Relaxed structures: Pnma Sb2S3(101) on Fd-3m Si(110)

1 cell of Sb2S3(101) on 3 of Si(110), with [010] along [1-10]; the film is strained by +1.7% and +0.0% in the plane and −0.3% along its normal. The learned potential PET-MAD placed the film on the substrate, for up to three pairs of terminations. DFT then relaxed up to 6 Å on each side of the interface, with the rest of the substrate held and the rest of the film rigid, and the same atoms of each slab alone.

The interface (6 H, 36 S, 24 Sb and 72 Si atoms), relaxed in r2SCAN+rVV10:
138
Lattice="3.8403 0 0 0 16.293 0 0 0 61.44" pbc="T T F"
H 0.008 2.223 6.794
H 1.932 4.58 6.794
H 0.008 7.654 6.794
H 1.932 10.011 6.794
H 0.008 13.085 6.794
H 1.932 15.443 6.794
Si 1.927 0.02 8.01
Si 0.008 1.355 8.011
Si 1.927 5.451 8.01
Si 0.008 6.786 8.011
Si 1.927 10.882 8.01
Si 0.008 12.217 8.011
Si 0.006 2.723 9.91
Si 1.927 4.077 9.909
Si 0.006 8.154 9.91
Si 1.927 9.508 9.909
Si 0.006 13.585 9.91
Si 1.927 14.939 9.909
Si 1.922 0.004 11.824
Si 0.004 1.359 11.822
Si 1.922 5.435 11.824
Si 0.004 6.79 11.822
Si 1.922 10.866 11.824
Si 0.004 12.221 11.822
Si 0 2.716 13.737
Si 1.92 4.073 13.737
Si 0 8.146 13.737
Si 1.92 9.504 13.737
Si 0 13.578 13.737
Si 1.92 14.935 13.737
Si 1.92 0 15.657
Si 0 1.358 15.657
Si 1.92 5.431 15.657
Si 0 6.789 15.657
Si 1.92 10.862 15.657
Si 0 12.22 15.657
Si 0 2.716 17.577
Si 1.92 4.073 17.577
Si 0 8.146 17.577
Si 1.92 9.504 17.577
Si 0 13.578 17.577
Si 1.92 14.935 17.577
Si 1.92 0 19.497
Si 0 1.358 19.497
Si 1.92 5.431 19.497
Si 0 6.789 19.497
Si 1.92 10.862 19.497
Si 0 12.22 19.497
Si 0 2.716 21.418
Si 1.92 4.073 21.418
Si 0 8.146 21.418
Si 1.92 9.504 21.418
Si 0 13.578 21.418
Si 1.92 14.935 21.418
Si 1.92 0 23.338
Si 0 1.358 23.338
Si 1.92 5.431 23.338
Si 0 6.789 23.338
Si 1.92 10.862 23.338
Si 0 12.22 23.338
Si 1.924 9.427 25.159
Si 0.004 13.679 25.183
Si 3.838 2.658 25.311
Si 1.913 4.052 25.31
Si 3.838 8.077 25.331
Si 1.924 14.995 25.277
Si 1.954 11.038 26.796
Si 0.037 12.317 27.035
Si 0.018 1.246 27.247
Si 1.879 5.382 27.282
Si 3.793 6.754 27.353
Si 1.952 16.142 27.355
Si 1.864 9.702 28.597
Si 3.789 8.488 28.994
Si 3.801 2.67 29.11
Si 1.871 4.037 29.235
Si 0.116 13.187 29.222
Si 2.019 14.623 29.282
Sb 1.258 11.014 30.723
S 0.004 1.503 30.942
S 1.799 5.34 30.938
S 0.09 8.802 31.153
Sb 1.937 16.023 31.609
Sb 3.64 4.391 32.81
S 1.684 13.642 32.884
Sb 3.517 11.642 33.541
S 3.645 6.589 33.782
S 3.626 0.033 34.181
S 1.674 9.924 34.169
S 1.745 3.753 34.685
Sb 1.702 14.825 35.102
Sb 1.727 6.057 35.712
S 3.608 12.629 35.749
Sb 1.714 10.322 36.654
S 3.634 8.659 36.773
Sb 3.638 2.665 37.114
S 3.634 5.183 37.446
S 3.631 15.81 37.75
S 1.716 2.54 38.78
S 1.72 13.15 39.072
Sb 1.712 15.661 39.411
S 1.709 9.682 39.774
Sb 3.634 8.024 39.897
Sb 3.642 12.411 40.791
S 1.713 5.743 40.883
Sb 3.638 3.705 41.367
S 3.632 14.7 41.68
S 1.72 2.003 42.149
S 3.635 8.354 42.39
S 1.717 11.95 42.825
Sb 1.714 6.654 43.169
S 3.634 4.613 43.651
Sb 1.71 14.238 43.72
Sb 1.714 2.336 44.641
S 3.634 0.673 44.761
Sb 3.638 10.972 45.102
S 3.634 13.49 45.433
S 3.631 7.824 45.737
S 1.716 10.847 46.767
S 1.72 5.164 47.059
Sb 1.712 7.675 47.399
S 1.709 1.696 47.761
Sb 3.634 0.038 47.884
Sb 3.642 4.418 48.773
S 1.714 14.015 48.904
Sb 3.631 12.001 49.376
S 3.637 6.729 49.624
S 1.716 10.272 50.171
S 3.632 0.34 50.403
S 1.721 3.982 50.728
Sb 1.709 14.948 51.167
S 3.632 12.933 51.647
Sb 1.718 6.227 51.709
Sb 1.712 10.547 52.633
S 3.634 8.951 52.952
Sb 3.641 2.934 53.092
S 3.638 5.431 53.386
S 1.72 2.579 54.661

The strained slab of Pnma Sb2S3(101) alone (36 S and 24 Sb atoms), relaxed in r2SCAN+rVV10:
60
Lattice="3.8403 0 0 0 16.293 0 0 0 38.4" pbc="T T F"
S 3.643 7.804 6.753
S 1.724 4.988 8.058
Sb 1.723 7.48 8.331
S 1.718 1.46 8.523
Sb 3.638 16.154 8.823
Sb 3.646 4.19 9.736
S 1.72 13.752 9.832
Sb 3.641 11.733 10.313
S 3.643 6.436 10.719
S 1.721 10.044 11.09
S 3.639 0.13 11.288
S 1.722 3.685 11.805
Sb 1.715 14.696 12.097
S 3.639 12.681 12.567
Sb 1.72 5.985 12.684
Sb 1.722 10.355 13.604
S 3.642 8.692 13.723
Sb 3.646 2.699 14.064
S 3.642 5.216 14.396
S 3.639 15.843 14.7
S 1.724 2.574 15.73
S 1.728 13.183 16.022
Sb 1.72 15.694 16.361
S 1.716 9.715 16.724
Sb 3.642 8.058 16.847
Sb 3.65 12.444 17.741
S 1.721 5.777 17.833
Sb 3.646 3.738 18.317
S 3.64 14.733 18.63
S 1.728 2.037 19.099
S 3.643 8.387 19.34
S 1.725 11.983 19.775
Sb 1.722 6.687 20.119
S 3.641 4.646 20.601
Sb 1.718 14.272 20.67
Sb 1.722 2.369 21.591
S 3.642 0.706 21.711
Sb 3.646 11.005 22.052
S 3.642 13.523 22.383
S 3.639 7.857 22.687
S 1.724 10.88 23.717
S 1.728 5.197 24.009
Sb 1.72 7.708 24.349
S 1.716 1.729 24.711
Sb 3.642 0.072 24.834
Sb 3.649 4.451 25.724
S 1.722 14.048 25.854
Sb 3.639 12.034 26.326
S 3.645 6.763 26.574
S 1.724 10.306 27.121
S 3.64 0.373 27.353
S 1.728 4.015 27.678
Sb 1.716 14.982 28.117
S 3.64 12.967 28.597
Sb 1.726 6.26 28.659
Sb 1.72 10.581 29.583
S 3.641 8.984 29.902
Sb 3.649 2.967 30.041
S 3.646 5.465 30.336
S 1.728 2.612 31.611
